Relaxed crystal structures

CuAsTe (P213), relaxed in r2SCAN:
{"group": "P2_13", "cell": {"a": 6.289}, "sites": [["Cu", "4a", 0.9833, 0.9833, 0.9833], ["As", "4a", 0.3806, 0.3806, 0.3806], ["Te", "4a", 0.6218, 0.6218, 0.6218]]}

CuSbSe (Cm), relaxed in r2SCAN:
{"group": "Cm", "cell": {"a": 11.502, "b": 4.138, "c": 6.832, "beta": 104.92}, "sites": [["Cu", "2a", 0, 0, 0], ["Cu", "2a", 0.4589, 0, 0.488], ["Sb", "2a", 0.2167, 0, 0.9688], ["Sb", "2a", 0.6943, 0, 0.6699], ["Se", "2a", 0.4496, 0, 0.1345], ["Se", "2a", 0.9164, 0, 0.6338]]}

CuSbTe (I41md), relaxed in r2SCAN:
{"group": "I4_1md", "cell": {"a": 4.396, "c": 17.674}, "sites": [["Cu", "4a", 0, 0, 0], ["Sb", "4a", 0, 0, 0.3165], ["Te", "4a", 0, 0, 0.6748]]}

BiCuS (Pnma), relaxed in revTPSS:
{"group": "Pnma", "cell": {"a": 11.113, "b": 3.772, "c": 6.147}, "sites": [["Cu", "4c", 0.3034, 0.25, 0.0125], ["Bi", "4c", 0.0416, 0.25, 0.2972], ["S", "4c", 0.2947, 0.25, 0.3903]]}

CuSbSe (Imm2), relaxed in r2SCAN:
{"group": "Imm2", "cell": {"a": 4.129, "b": 4.385, "c": 16.693}, "sites": [["Cu", "2a", 0, 0, 0], ["Se", "2b", 0, 0.5, 0.5723], ["Cu", "2a", 0, 0, 0.6365], ["Se", "2b", 0, 0.5, 0.2125], ["Sb", "2a", 0, 0, 0.3053], ["Sb", "2b", 0, 0.5, 0.9214]]}

CuSbTe (Cm), relaxed in r2SCAN:
{"group": "Cm", "cell": {"a": 18.958, "b": 4.295, "c": 4.209, "beta": 96.09}, "sites": [["Cu", "2a", 0, 0, 0], ["Cu", "2a", 0.3536, 0, 0.4909], ["Sb", "2a", 0.0767, 0, 0.5401], ["Sb", "2a", 0.668, 0, 0.7891], ["Te", "2a", 0.4309, 0, 1.0201], ["Te", "2a", 0.783, 0, 0.4057]]}

CuSbTe (P1), relaxed in r2SCAN:
{"group": "P1", "cell": {"a": 9.971, "b": 4.236, "c": 4.237, "alpha": 76.97, "beta": 108.2, "gamma": 86.06}, "sites": [["Cu", "1a", 0, 0, 0], ["Cu", "1a", 0.7011, 0.5886, 0.2468], ["Sb", "1a", 0.3639, 0.1654, 0.7008], ["Sb", "1a", 0.5479, 0.6448, 0.622], ["Te", "1a", 0.1489, 0.4623, 0.046], ["Te", "1a", 0.8459, 0.0402, 0.3702]]}

CuSbTe (P3m1), relaxed in revTPSS:
{"group": "P3m1", "cell": {"a": 3.947, "c": 11.078}, "sites": [["Te", "1a", 0, 0, 0], ["Sb", "1b", "1/3", "2/3", 0.1714], ["Te", "1c", "2/3", "1/3", 0.3824], ["Cu", "1b", "1/3", "2/3", 0.5011], ["Cu", "1c", "2/3", "1/3", 0.6162], ["Sb", "1b", "1/3", "2/3", 0.7357]]}

AgBiS (Pnma), relaxed in r2SCAN:
{"group": "Pnma", "cell": {"a": 12.371, "b": 4.387, "c": 6.288}, "sites": [["Ag", "4c", 0.2026, 0.25, -0.0034], ["Bi", "4c", 0.0229, 0.25, 0.3373], ["S", "4c", 0.3294, 0.25, 0.3132]]}

AuSbTe (P3m1), relaxed in r2SCAN:
{"group": "P3m1", "cell": {"a": 4.152, "c": 5.158}, "sites": [["Au", "1a", 0, 0, 0], ["Sb", "1b", "1/3", "2/3", 0.2803], ["Te", "1c", "2/3", "1/3", 0.6922]]}
